Relaxed structures from a DFT study of an adlayer of NO on Ni/Si-terminated NiSi(111)

They can include metastable forms and reference structures, such as a clean host or a free molecule. Learned potentials proposed many of the starting structures, and made any amorphous part.

A slab (N7Ni42O7Si48), relaxed in rev-vdW-DF2 with the first 51 atoms held:
104
Lattice="12.2077 0 0 -3.6401 9.4845 0 0 0 25" pbc="T T F"
Si 10.925 0.632 6
Si 5.643 3.794 6
Si 0.36 6.955 6
Ni 10.224 2.833 6.214
Ni 4.942 5.995 6.214
Ni -0.341 9.156 6.214
Si 5.426 0.475 6.349
Si 0.144 3.637 6.349
Si 7.069 6.798 6.349
Si 1.746 1.488 6.425
Si 8.671 4.65 6.425
Si 3.389 7.811 6.425
Ni 3.874 2.291 6.56
Ni -1.409 5.453 6.56
Ni 5.516 8.614 6.56
Si 8.455 1.331 6.774
Si 3.172 4.492 6.774
Si -2.11 7.654 6.774
Ni 6.365 2.25 7.511
Ni 1.083 5.412 7.511
Ni 8.008 8.573 7.511
Ni -0.119 1.743 7.78
Ni 6.806 4.905 7.78
Ni 1.523 8.066 7.78
Si 9.998 2.662 8.517
Si 4.716 5.824 8.517
Si -0.567 8.985 8.517
Ni 2.372 1.702 8.731
Ni 9.297 4.863 8.731
Ni 4.015 8.025 8.731
Si 6.102 0.357 8.942
Si 4.499 2.505 8.866
Si 0.82 3.518 8.942
Si -0.783 5.667 8.866
Si 7.745 6.68 8.942
Si 6.142 8.828 8.866
Ni 8.229 1.16 9.077
Ni 2.947 4.321 9.077
Ni -2.336 7.483 9.077
Si 0.603 0.2 9.291
Si 7.528 3.361 9.291
Si 2.246 6.522 9.291
Ni 10.721 1.119 10.028
Ni 5.438 4.28 10.028
Ni 0.156 7.441 10.028
Ni 4.236 0.612 10.296
Ni -1.046 3.773 10.296
Ni 5.879 6.934 10.296
Si 2.147 1.531 11.033
Si 9.072 4.692 11.033
Si 3.789 7.854 11.033
Ni 6.682 0.573 11.242
Ni 1.383 3.721 11.221
Ni 8.35 6.885 11.228
Si -0.108 5.574 11.332
Si 8.813 1.316 11.388
Si 5.183 2.388 11.41
Si 3.532 4.493 11.415
Si -1.715 7.665 11.427
Ni 7.36 3.165 11.502
Ni 2.069 6.289 11.507
Si 6.858 8.701 11.463
Ni 0.416 0.007 11.666
Si 6.643 5.364 11.73
Si -0.309 2.237 11.774
Si 1.375 8.519 11.78
Ni 9.728 3.095 12.572
Ni -0.755 9.453 12.572
Ni 4.378 6.177 12.749
Ni 3.231 2.678 12.814
Ni -1.913 5.761 12.755
Ni 4.935 8.845 12.773
Ni 0.707 5.06 13.364
Ni 6.041 2.665 13.489
Ni 7.375 8.815 13.691
Si 9.493 1.103 13.822
Si 4.48 1.154 13.857
Ni -0.693 1.949 13.934
Ni 6.484 5.131 13.894
Si 1.098 0.18 13.985
Ni 1.144 8.511 13.99
Si 4.5 4.104 14.066
Si -1.066 7.37 14.074
Si -1.126 4.141 14.211
Si 5.783 7.261 14.229
Si 8.563 5.962 14.251
N 1.228 6.613 14.333
Si 8.024 3.389 14.453
Si 1.918 3.599 14.526
Si 3.357 9.068 14.501
Si 2.922 6.312 14.678
N 0.714 1.532 14.98
N 8.403 1.74 15.033
O 8.54 7.561 14.965
N -2.321 8.214 14.981
O 0.173 7.044 15.296
N 8.906 4.613 15.409
N 2.866 4.768 15.515
O 7.425 0.861 15.569
N 3.627 7.64 15.573
O 1.557 2.417 15.673
O 4.224 4.218 15.738
O 10.312 4.358 15.708
O 5.063 7.409 15.776

A slab (N8Ni42O8Si48), relaxed in rev-vdW-DF2 with the first 51 atoms held:
106
Lattice="12.2077 0 0 -3.6401 9.4845 0 0 0 25" pbc="T T F"
Si 10.925 0.632 6
Si 5.643 3.794 6
Si 0.36 6.955 6
Ni 10.224 2.833 6.214
Ni 4.942 5.995 6.214
Ni -0.341 9.156 6.214
Si 5.426 0.475 6.349
Si 0.144 3.637 6.349
Si 7.069 6.798 6.349
Si 1.746 1.488 6.425
Si 8.671 4.65 6.425
Si 3.389 7.811 6.425
Ni 3.874 2.291 6.56
Ni -1.409 5.453 6.56
Ni 5.516 8.614 6.56
Si 8.455 1.331 6.774
Si 3.172 4.492 6.774
Si -2.11 7.654 6.774
Ni 6.365 2.25 7.511
Ni 1.083 5.412 7.511
Ni 8.008 8.573 7.511
Ni -0.119 1.743 7.78
Ni 6.806 4.905 7.78
Ni 1.523 8.066 7.78
Si 9.998 2.662 8.517
Si 4.716 5.824 8.517
Si -0.567 8.985 8.517
Ni 2.372 1.702 8.731
Ni 9.297 4.863 8.731
Ni 4.015 8.025 8.731
Si 6.102 0.357 8.942
Si 4.499 2.505 8.866
Si 0.82 3.518 8.942
Si -0.783 5.667 8.866
Si 7.745 6.68 8.942
Si 6.142 8.828 8.866
Ni 8.229 1.16 9.077
Ni 2.947 4.321 9.077
Ni -2.336 7.483 9.077
Si 0.603 0.2 9.291
Si 7.528 3.361 9.291
Si 2.246 6.522 9.291
Ni 10.721 1.119 10.028
Ni 5.438 4.28 10.028
Ni 0.156 7.441 10.028
Ni 4.236 0.612 10.296
Ni -1.046 3.773 10.296
Ni 5.879 6.934 10.296
Si 2.147 1.531 11.033
Si 9.072 4.692 11.033
Si 3.789 7.854 11.033
Ni 1.411 3.732 11.178
Ni 8.33 6.881 11.243
Ni 6.678 0.574 11.256
Si 8.825 1.309 11.433
Si 3.54 4.468 11.391
Si -0.056 5.551 11.358
Si -1.752 7.683 11.375
Si 5.166 2.371 11.454
Ni 2.059 6.328 11.522
Si 6.833 8.682 11.529
Ni 0.388 0.013 11.577
Ni 7.356 3.15 11.595
Si -0.237 2.217 11.721
Si 6.643 5.366 11.811
Si 1.349 8.52 11.794
Ni 4.541 6.21 12.433
Ni -0.788 9.43 12.516
Ni 9.898 3.06 12.556
Ni -1.951 5.691 12.673
Ni 3.237 2.634 12.801
Ni 4.876 8.886 12.828
Ni 5.886 2.777 13.543
Ni 0.465 5.756 13.523
Si 9.724 1.099 13.846
Si -1.136 7.414 13.804
Ni 7.341 8.757 13.781
Ni -0.319 1.828 13.892
Si 3.65 4.642 13.936
Ni 0.95 8.099 13.927
Ni 6.354 5.092 13.99
Si 8.448 5.966 14.102
Si 8.101 3.276 14.196
Si 5.622 7.225 14.198
Si 1.363 0.327 14.368
Si -1.017 4.153 14.354
Si 1.545 3.05 14.514
Si 4.108 1.415 14.569
Si 3.413 9.171 14.683
N 5.033 4.02 14.869
O 8.534 7.549 14.858
N -2.31 8.104 14.941
N 5.266 0.058 14.987
N 8.62 1.767 15.015
N 0.677 4.508 15.046
Si 2.222 6.351 14.954
N 8.782 4.596 15.209
O 5.046 2.684 15.436
N 2.62 1.051 15.495
N 3.384 7.587 15.553
O 7.709 0.903 15.678
O 10.154 4.409 15.66
O 4.753 7.138 15.671
O 1.031 8.551 15.77
O 2.151 2.363 15.948
O 1.281 5.442 16.068

A slab (N8Ni42O8Si48), relaxed in rev-vdW-DF2 with the first 51 atoms held:
106
Lattice="12.2077 0 0 -3.6401 9.4845 0 0 0 25" pbc="T T F"
Si 10.925 0.632 6
Si 5.643 3.794 6
Si 0.36 6.955 6
Ni 10.224 2.833 6.214
Ni 4.942 5.995 6.214
Ni -0.341 9.156 6.214
Si 5.426 0.475 6.349
Si 0.144 3.637 6.349
Si 7.069 6.798 6.349
Si 1.746 1.488 6.425
Si 8.671 4.65 6.425
Si 3.389 7.811 6.425
Ni 3.874 2.291 6.56
Ni -1.409 5.453 6.56
Ni 5.516 8.614 6.56
Si 8.455 1.331 6.774
Si 3.172 4.492 6.774
Si -2.11 7.654 6.774
Ni 6.365 2.25 7.511
Ni 1.083 5.412 7.511
Ni 8.008 8.573 7.511
Ni -0.119 1.743 7.78
Ni 6.806 4.905 7.78
Ni 1.523 8.066 7.78
Si 9.998 2.662 8.517
Si 4.716 5.824 8.517
Si -0.567 8.985 8.517
Ni 2.372 1.702 8.731
Ni 9.297 4.863 8.731
Ni 4.015 8.025 8.731
Si 6.102 0.357 8.942
Si 4.499 2.505 8.866
Si 0.82 3.518 8.942
Si -0.783 5.667 8.866
Si 7.745 6.68 8.942
Si 6.142 8.828 8.866
Ni 8.229 1.16 9.077
Ni 2.947 4.321 9.077
Ni -2.336 7.483 9.077
Si 0.603 0.2 9.291
Si 7.528 3.361 9.291
Si 2.246 6.522 9.291
Ni 10.721 1.119 10.028
Ni 5.438 4.28 10.028
Ni 0.156 7.441 10.028
Ni 4.236 0.612 10.296
Ni -1.046 3.773 10.296
Ni 5.879 6.934 10.296
Si 2.147 1.531 11.033
Si 9.072 4.692 11.033
Si 3.789 7.854 11.033
Ni 6.683 0.57 11.228
Ni 1.399 3.717 11.226
Ni 8.335 6.886 11.244
Si 3.547 4.486 11.347
Si 8.81 1.33 11.389
Si -0.079 5.549 11.389
Si -1.743 7.658 11.378
Si 5.197 2.385 11.508
Ni 2.052 6.322 11.517
Si 6.863 8.694 11.488
Ni 0.401 0.021 11.636
Ni 7.327 3.176 11.691
Si 6.636 5.378 11.734
Si 1.359 8.521 11.779
Si -0.286 2.24 11.87
Ni 4.555 6.209 12.421
Ni -0.81 9.44 12.517
Ni 9.813 3.091 12.586
Ni -1.988 5.744 12.712
Ni 3.28 2.678 12.757
Ni 4.916 8.8 12.755
Ni 0.448 5.848 13.553
Si 9.403 1.062 13.82
Ni 5.67 2.556 13.801
Ni 7.275 8.809 13.775
Si 3.679 4.685 13.89
Ni 6.32 4.976 13.882
Si -1.119 7.46 13.889
Ni 0.993 8.272 13.94
Si 1.042 0.301 14.076
Si 8.388 6 14.137
Si 4.064 0.95 14.197
Ni -0.716 1.938 14.157
Si 1.505 2.98 14.207
Si 8.047 3.39 14.177
Si 5.649 7.16 14.214
Si 3.137 8.939 14.268
Si -1.086 4.327 14.374
O 6.874 1.108 14.921
N 8.207 1.761 14.925
Si 2.2 6.38 14.906
O 8.478 7.575 14.902
N -2.38 8.202 14.892
N 5.003 3.93 14.982
N 0.693 4.414 14.957
N 1.774 1.505 15.229
N 8.743 4.647 15.271
N 3.398 7.589 15.436
O 3.155 1.221 15.61
O 10.129 4.502 15.725
O 4.792 7.167 15.686
N 11.313 1.719 15.862
O 1.393 5.276 15.99
O 5.109 3.828 16.204
O 11.222 1.388 16.959

A slab (N8Ni42O8Si48), relaxed in rev-vdW-DF2 with the first 51 atoms held:
106
Lattice="12.2077 0 0 -3.6401 9.4845 0 0 0 25" pbc="T T F"
Si 10.925 0.632 6
Si 5.643 3.794 6
Si 0.36 6.955 6
Ni 10.224 2.833 6.214
Ni 4.942 5.995 6.214
Ni -0.341 9.156 6.214
Si 5.426 0.475 6.349
Si 0.144 3.637 6.349
Si 7.069 6.798 6.349
Si 1.746 1.488 6.425
Si 8.671 4.65 6.425
Si 3.389 7.811 6.425
Ni 3.874 2.291 6.56
Ni -1.409 5.453 6.56
Ni 5.516 8.614 6.56
Si 8.455 1.331 6.774
Si 3.172 4.492 6.774
Si -2.11 7.654 6.774
Ni 6.365 2.25 7.511
Ni 1.083 5.412 7.511
Ni 8.008 8.573 7.511
Ni -0.119 1.743 7.78
Ni 6.806 4.905 7.78
Ni 1.523 8.066 7.78
Si 9.998 2.662 8.517
Si 4.716 5.824 8.517
Si -0.567 8.985 8.517
Ni 2.372 1.702 8.731
Ni 9.297 4.863 8.731
Ni 4.015 8.025 8.731
Si 6.102 0.357 8.942
Si 4.499 2.505 8.866
Si 0.82 3.518 8.942
Si -0.783 5.667 8.866
Si 7.745 6.68 8.942
Si 6.142 8.828 8.866
Ni 8.229 1.16 9.077
Ni 2.947 4.321 9.077
Ni -2.336 7.483 9.077
Si 0.603 0.2 9.291
Si 7.528 3.361 9.291
Si 2.246 6.522 9.291
Ni 10.721 1.119 10.028
Ni 5.438 4.28 10.028
Ni 0.156 7.441 10.028
Ni 4.236 0.612 10.296
Ni -1.046 3.773 10.296
Ni 5.879 6.934 10.296
Si 2.147 1.531 11.033
Si 9.072 4.692 11.033
Si 3.789 7.854 11.033
Ni 6.683 0.577 11.234
Ni 1.398 3.723 11.214
Ni 8.331 6.881 11.25
Si 8.818 1.332 11.386
Si 3.546 4.497 11.353
Si -0.08 5.55 11.388
Si -1.745 7.666 11.373
Si 5.198 2.388 11.494
Ni 2.052 6.326 11.523
Si 6.858 8.693 11.483
Ni 0.398 0.023 11.633
Ni 7.337 3.17 11.668
Si 6.63 5.375 11.77
Si 1.357 8.524 11.78
Si -0.275 2.243 11.866
Ni 4.55 6.219 12.441
Ni -0.814 9.446 12.519
Ni 9.827 3.095 12.58
Ni 3.268 2.674 12.728
Ni -1.986 5.753 12.706
Ni 4.903 8.829 12.747
Ni 0.443 5.862 13.552
Si 9.418 1.074 13.82
Ni 5.715 2.536 13.767
Ni 7.268 8.815 13.768
Si 3.611 4.682 13.899
Si -1.127 7.474 13.884
Ni 0.982 8.293 13.942
Ni 6.31 5.071 13.959
Si 1.054 0.326 14.075
Si 8.41 6.015 14.118
Si 4.073 0.981 14.181
Ni -0.702 1.945 14.156
Si 1.518 3.005 14.222
Si 8.065 3.383 14.153
Si 5.599 7.25 14.221
Si 3.122 8.968 14.264
Si -1.083 4.334 14.367
O 6.891 1.124 14.927
N 8.228 1.768 14.928
N 5.002 3.918 14.851
Si 2.187 6.399 14.916
O 8.468 7.586 14.893
N -2.393 8.218 14.885
N 0.684 4.432 14.969
N 1.795 1.524 15.232
N 8.739 4.655 15.248
N 3.371 7.629 15.442
O 3.178 1.245 15.605
O 10.118 4.504 15.709
O 4.775 7.243 15.705
O 5.661 4.423 15.831
N 11.324 1.722 15.862
O 1.362 5.309 16.003
O 11.241 1.379 16.956

A slab (N10Ni42O10Si48), relaxed in rev-vdW-DF2 with the first 51 atoms held:
110
Lattice="12.2077 0 0 -3.6401 9.4845 0 0 0 25" pbc="T T F"
Si 10.925 0.632 6
Si 5.643 3.794 6
Si 0.36 6.955 6
Ni 10.224 2.833 6.214
Ni 4.942 5.995 6.214
Ni -0.341 9.156 6.214
Si 5.426 0.475 6.349
Si 0.144 3.637 6.349
Si 7.069 6.798 6.349
Si 1.746 1.488 6.425
Si 8.671 4.65 6.425
Si 3.389 7.811 6.425
Ni 3.874 2.291 6.56
Ni -1.409 5.453 6.56
Ni 5.516 8.614 6.56
Si 8.455 1.331 6.774
Si 3.172 4.492 6.774
Si -2.11 7.654 6.774
Ni 6.365 2.25 7.511
Ni 1.083 5.412 7.511
Ni 8.008 8.573 7.511
Ni -0.119 1.743 7.78
Ni 6.806 4.905 7.78
Ni 1.523 8.066 7.78
Si 9.998 2.662 8.517
Si 4.716 5.824 8.517
Si -0.567 8.985 8.517
Ni 2.372 1.702 8.731
Ni 9.297 4.863 8.731
Ni 4.015 8.025 8.731
Si 6.102 0.357 8.942
Si 4.499 2.505 8.866
Si 0.82 3.518 8.942
Si -0.783 5.667 8.866
Si 7.745 6.68 8.942
Si 6.142 8.828 8.866
Ni 8.229 1.16 9.077
Ni 2.947 4.321 9.077
Ni -2.336 7.483 9.077
Si 0.603 0.2 9.291
Si 7.528 3.361 9.291
Si 2.246 6.522 9.291
Ni 10.721 1.119 10.028
Ni 5.438 4.28 10.028
Ni 0.156 7.441 10.028
Ni 4.236 0.612 10.296
Ni -1.046 3.773 10.296
Ni 5.879 6.934 10.296
Si 2.147 1.531 11.033
Si 9.072 4.692 11.033
Si 3.789 7.854 11.033
Ni 6.68 0.575 11.236
Ni 1.409 3.727 11.19
Ni 8.336 6.873 11.226
Si -0.054 5.545 11.341
Si 8.828 1.31 11.401
Si 5.161 2.368 11.449
Si 3.537 4.48 11.379
Si -1.755 7.686 11.35
Ni 2.056 6.333 11.518
Ni 0.374 0.015 11.604
Ni 7.345 3.156 11.592
Si 6.845 8.656 11.627
Si -0.244 2.224 11.816
Si 6.639 5.372 11.808
Si 1.364 8.527 11.791
Ni 4.531 6.218 12.433
Ni -0.774 9.432 12.477
Ni 9.87 3.09 12.56
Ni -1.949 5.7 12.66
Ni 3.237 2.66 12.79
Ni 4.861 8.878 12.854
Ni 5.837 2.815 13.533
Ni 0.472 5.778 13.496
Si 9.586 1.169 13.778
Si -1.127 7.436 13.766
Si 3.626 4.676 13.939
Ni 0.945 8.128 13.923
Ni 6.334 5.111 13.988
Ni -0.409 1.885 14.078
Si 8.435 5.972 14.054
Si 1.387 0.356 14.246
Si 8.047 3.313 14.207
Si 5.537 7.197 14.24
Ni 7.18 8.852 14.195
Si -1.068 4.254 14.345
Si 1.54 3.115 14.462
Si 4.108 1.452 14.569
Si 3.38 9.182 14.706
O 8.552 7.523 14.826
N 5.006 4.049 14.875
N -2.325 8.139 14.859
N 5.237 0.083 15.005
N 8.557 1.809 15.037
N 0.632 4.538 15.039
Si 2.178 6.377 14.968
N 8.735 4.637 15.204
N 2.584 1.093 15.436
O 5.016 2.72 15.461
N 3.331 7.603 15.59
O 7.664 0.924 15.7
O 10.113 4.463 15.664
O 4.69 7.123 15.72
O 0.983 8.578 15.772
O 2.127 2.404 15.896
N 11.401 1.675 15.969
N 7.065 9.395 16.02
O 1.234 5.466 16.072
O -0.507 2.134 16.995
O 7.146 8.839 17.043

A slab (N10Ni42O10Si48), relaxed in rev-vdW-DF2 with the first 51 atoms held:
110
Lattice="12.2077 0 0 -3.6401 9.4845 0 0 0 25" pbc="T T F"
Si 10.925 0.632 6
Si 5.643 3.794 6
Si 0.36 6.955 6
Ni 10.224 2.833 6.214
Ni 4.942 5.995 6.214
Ni -0.341 9.156 6.214
Si 5.426 0.475 6.349
Si 0.144 3.637 6.349
Si 7.069 6.798 6.349
Si 1.746 1.488 6.425
Si 8.671 4.65 6.425
Si 3.389 7.811 6.425
Ni 3.874 2.291 6.56
Ni -1.409 5.453 6.56
Ni 5.516 8.614 6.56
Si 8.455 1.331 6.774
Si 3.172 4.492 6.774
Si -2.11 7.654 6.774
Ni 6.365 2.25 7.511
Ni 1.083 5.412 7.511
Ni 8.008 8.573 7.511
Ni -0.119 1.743 7.78
Ni 6.806 4.905 7.78
Ni 1.523 8.066 7.78
Si 9.998 2.662 8.517
Si 4.716 5.824 8.517
Si -0.567 8.985 8.517
Ni 2.372 1.702 8.731
Ni 9.297 4.863 8.731
Ni 4.015 8.025 8.731
Si 6.102 0.357 8.942
Si 4.499 2.505 8.866
Si 0.82 3.518 8.942
Si -0.783 5.667 8.866
Si 7.745 6.68 8.942
Si 6.142 8.828 8.866
Ni 8.229 1.16 9.077
Ni 2.947 4.321 9.077
Ni -2.336 7.483 9.077
Si 0.603 0.2 9.291
Si 7.528 3.361 9.291
Si 2.246 6.522 9.291
Ni 10.721 1.119 10.028
Ni 5.438 4.28 10.028
Ni 0.156 7.441 10.028
Ni 4.236 0.612 10.296
Ni -1.046 3.773 10.296
Ni 5.879 6.934 10.296
Si 2.147 1.531 11.033
Si 9.072 4.692 11.033
Si 3.789 7.854 11.033
Ni 6.676 0.562 11.214
Ni 1.416 3.731 11.202
Ni 8.346 6.877 11.23
Si -0.049 5.549 11.348
Si 8.809 1.294 11.383
Si 5.189 2.379 11.441
Si 3.55 4.502 11.369
Si -1.744 7.708 11.364
Ni 2.063 6.333 11.537
Ni 7.333 3.152 11.617
Si 6.845 8.658 11.603
Ni 0.375 0.028 11.661
Si -0.261 2.247 11.807
Si 6.64 5.367 11.779
Si 1.366 8.523 11.768
Ni 4.546 6.225 12.436
Ni 9.791 3.068 12.532
Ni -0.753 9.478 12.555
Ni 3.293 2.689 12.747
Ni -1.936 5.695 12.656
Ni 4.863 8.863 12.854
Ni 0.482 5.717 13.516
Ni 5.754 2.763 13.644
Si 9.531 1.142 13.771
Si -1.097 7.426 13.771
Ni 1.004 8.035 13.892
Ni -0.588 1.963 14
Si 3.703 4.626 13.961
Ni 6.322 5.15 13.969
Si 8.457 5.93 14.045
Si 1.143 0.305 14.14
Ni 7.252 8.872 14.131
Si 7.991 3.218 14.24
Si 5.583 7.232 14.226
Si 4.174 1.132 14.269
Si 1.504 2.978 14.251
Si -1.054 4.223 14.327
N -2.314 8.134 14.835
Si 3.463 9.085 14.758
O 8.58 7.455 14.856
N 5.093 3.899 14.972
N 0.689 4.403 15.012
Si 2.248 6.282 14.966
N 1.712 9.44 15.002
N 8.566 1.744 15.098
N 8.731 4.572 15.168
N 1.837 1.528 15.271
O 3.212 1.313 15.642
O 10.099 4.407 15.634
N 3.398 7.507 15.61
O 4.78 7.078 15.722
O 7.713 0.828 15.77
O 5.813 4.538 15.832
O 1.062 8.47 15.757
N 11.329 1.718 15.903
O 1.322 5.32 16.046
N 7.173 9.412 15.966
O -0.702 2.241 16.927
O 7.185 8.89 17.009

A slab (N10Ni42O10Si48), relaxed in rev-vdW-DF2 with the first 51 atoms held:
110
Lattice="12.2077 0 0 -3.6401 9.4845 0 0 0 25" pbc="T T F"
Si 10.925 0.632 6
Si 5.643 3.794 6
Si 0.36 6.955 6
Ni 10.224 2.833 6.214
Ni 4.942 5.995 6.214
Ni -0.341 9.156 6.214
Si 5.426 0.475 6.349
Si 0.144 3.637 6.349
Si 7.069 6.798 6.349
Si 1.746 1.488 6.425
Si 8.671 4.65 6.425
Si 3.389 7.811 6.425
Ni 3.874 2.291 6.56
Ni -1.409 5.453 6.56
Ni 5.516 8.614 6.56
Si 8.455 1.331 6.774
Si 3.172 4.492 6.774
Si -2.11 7.654 6.774
Ni 6.365 2.25 7.511
Ni 1.083 5.412 7.511
Ni 8.008 8.573 7.511
Ni -0.119 1.743 7.78
Ni 6.806 4.905 7.78
Ni 1.523 8.066 7.78
Si 9.998 2.662 8.517
Si 4.716 5.824 8.517
Si -0.567 8.985 8.517
Ni 2.372 1.702 8.731
Ni 9.297 4.863 8.731
Ni 4.015 8.025 8.731
Si 6.102 0.357 8.942
Si 4.499 2.505 8.866
Si 0.82 3.518 8.942
Si -0.783 5.667 8.866
Si 7.745 6.68 8.942
Si 6.142 8.828 8.866
Ni 8.229 1.16 9.077
Ni 2.947 4.321 9.077
Ni -2.336 7.483 9.077
Si 0.603 0.2 9.291
Si 7.528 3.361 9.291
Si 2.246 6.522 9.291
Ni 10.721 1.119 10.028
Ni 5.438 4.28 10.028
Ni 0.156 7.441 10.028
Ni 4.236 0.612 10.296
Ni -1.046 3.773 10.296
Ni 5.879 6.934 10.296
Si 2.147 1.531 11.033
Si 9.072 4.692 11.033
Si 3.789 7.854 11.033
Ni 6.667 0.581 11.2
Ni 1.427 3.732 11.189
Si -0.022 5.544 11.33
Ni 8.317 6.868 11.255
Si -1.77 7.657 11.33
Si 8.8 1.34 11.361
Si 3.562 4.502 11.413
Si 5.16 2.376 11.51
Ni 2.082 6.323 11.533
Ni 7.321 3.176 11.613
Si 6.808 8.683 11.554
Ni 0.368 0.012 11.662
Si -0.236 2.223 11.741
Si 1.397 8.519 11.774
Si 6.616 5.371 11.884
Ni -0.728 9.376 12.396
Ni 9.878 3.065 12.538
Ni 4.552 6.244 12.503
Ni -1.911 5.648 12.629
Ni 3.238 2.708 12.833
Ni 4.786 8.949 12.823
Ni 0.473 5.711 13.499
Ni 5.776 2.983 13.633
Si 9.496 1.195 13.739
Si -1.107 7.367 13.752
Ni 0.954 8.073 13.892
Ni -0.386 1.789 13.957
Si 8.499 5.981 13.961
Ni 7.248 8.942 13.993
Si 1.49 0.282 14.108
Si 3.762 4.667 14.101
Si 7.938 3.277 14.215
Ni 6.307 5.379 14.154
Si -1.04 4.135 14.336
Si 5.482 7.449 14.268
Si 1.521 3.052 14.489
Si 4.073 1.478 14.662
Si 3.314 9.223 14.7
O 8.529 7.536 14.751
N -2.321 8.112 14.801
N 5.178 0.083 14.931
Si 2.213 6.336 14.934
N 8.527 1.812 15.045
N 0.635 4.49 15.05
N 8.732 4.619 15.122
N 11.439 0.733 15.418
N 2.528 1.007 15.418
N 4.99 2.781 15.396
O 4.185 3.947 15.623
O 10.078 4.37 15.595
N 3.25 7.665 15.593
O 7.644 0.913 15.712
O 0.932 8.583 15.72
O 4.65 7.322 15.754
O 1.972 2.256 15.922
N 6.353 5.327 15.877
O 1.224 5.455 16.044
O 11.587 0.474 16.559
O 6.544 5.479 16.994

A slab (N10Ni42O10Si48), relaxed in rev-vdW-DF2 with the first 51 atoms held:
110
Lattice="12.2077 0 0 -3.6401 9.4845 0 0 0 25" pbc="T T F"
Si 10.925 0.632 6
Si 5.643 3.794 6
Si 0.36 6.955 6
Ni 10.224 2.833 6.214
Ni 4.942 5.995 6.214
Ni -0.341 9.156 6.214
Si 5.426 0.475 6.349
Si 0.144 3.637 6.349
Si 7.069 6.798 6.349
Si 1.746 1.488 6.425
Si 8.671 4.65 6.425
Si 3.389 7.811 6.425
Ni 3.874 2.291 6.56
Ni -1.409 5.453 6.56
Ni 5.516 8.614 6.56
Si 8.455 1.331 6.774
Si 3.172 4.492 6.774
Si -2.11 7.654 6.774
Ni 6.365 2.25 7.511
Ni 1.083 5.412 7.511
Ni 8.008 8.573 7.511
Ni -0.119 1.743 7.78
Ni 6.806 4.905 7.78
Ni 1.523 8.066 7.78
Si 9.998 2.662 8.517
Si 4.716 5.824 8.517
Si -0.567 8.985 8.517
Ni 2.372 1.702 8.731
Ni 9.297 4.863 8.731
Ni 4.015 8.025 8.731
Si 6.102 0.357 8.942
Si 4.499 2.505 8.866
Si 0.82 3.518 8.942
Si -0.783 5.667 8.866
Si 7.745 6.68 8.942
Si 6.142 8.828 8.866
Ni 8.229 1.16 9.077
Ni 2.947 4.321 9.077
Ni -2.336 7.483 9.077
Si 0.603 0.2 9.291
Si 7.528 3.361 9.291
Si 2.246 6.522 9.291
Ni 10.721 1.119 10.028
Ni 5.438 4.28 10.028
Ni 0.156 7.441 10.028
Ni 4.236 0.612 10.296
Ni -1.046 3.773 10.296
Ni 5.879 6.934 10.296
Si 2.147 1.531 11.033
Si 9.072 4.692 11.033
Si 3.789 7.854 11.033
Ni 6.669 0.582 11.212
Ni 1.416 3.731 11.193
Si -0.038 5.547 11.325
Ni 8.317 6.881 11.267
Si -1.759 7.676 11.341
Si 8.804 1.355 11.384
Si 3.55 4.502 11.4
Si 5.17 2.38 11.498
Ni 2.074 6.333 11.53
Si 6.796 8.696 11.486
Ni 0.376 0.008 11.603
Ni 7.331 3.176 11.617
Si -0.23 2.223 11.806
Si 1.373 8.527 11.785
Si 6.622 5.37 11.872
Ni 4.549 6.235 12.482
Ni -0.764 9.409 12.453
Ni 9.897 3.06 12.563
Ni -1.932 5.688 12.636
Ni 3.252 2.701 12.806
Ni 4.781 8.955 12.799
Ni 0.47 5.753 13.478
Ni 5.81 2.934 13.631
Ni 7.276 8.776 13.714
Si 9.588 1.111 13.783
Si -1.136 7.404 13.78
Ni 0.94 8.081 13.903
Si 8.478 5.983 13.978
Ni -0.421 1.812 14.105
Si 3.776 4.666 14.074
Ni 6.295 5.345 14.134
Si 1.378 0.288 14.165
Si 7.992 3.242 14.188
Si 5.49 7.434 14.217
Si -1.074 4.251 14.308
Si 1.568 3.087 14.428
Si 4.036 1.433 14.624
Si 3.315 9.222 14.68
O 8.49 7.54 14.782
N 5.18 0.077 14.942
Si 2.228 6.334 14.905
N -2.359 8.114 14.858
N 8.563 1.775 15.035
N 0.629 4.495 14.997
N 8.716 4.613 15.13
N 4.962 2.744 15.346
N 2.496 1.016 15.42
O 4.198 3.924 15.592
O 10.077 4.402 15.605
N 3.269 7.658 15.566
O 7.652 0.901 15.699
O 4.676 7.326 15.716
O 0.943 8.581 15.738
N 11.494 1.561 15.802
O 2.01 2.31 15.883
N 6.331 5.295 15.856
O 1.226 5.444 16.006
O 11.581 1.251 16.906
O 6.516 5.434 16.977
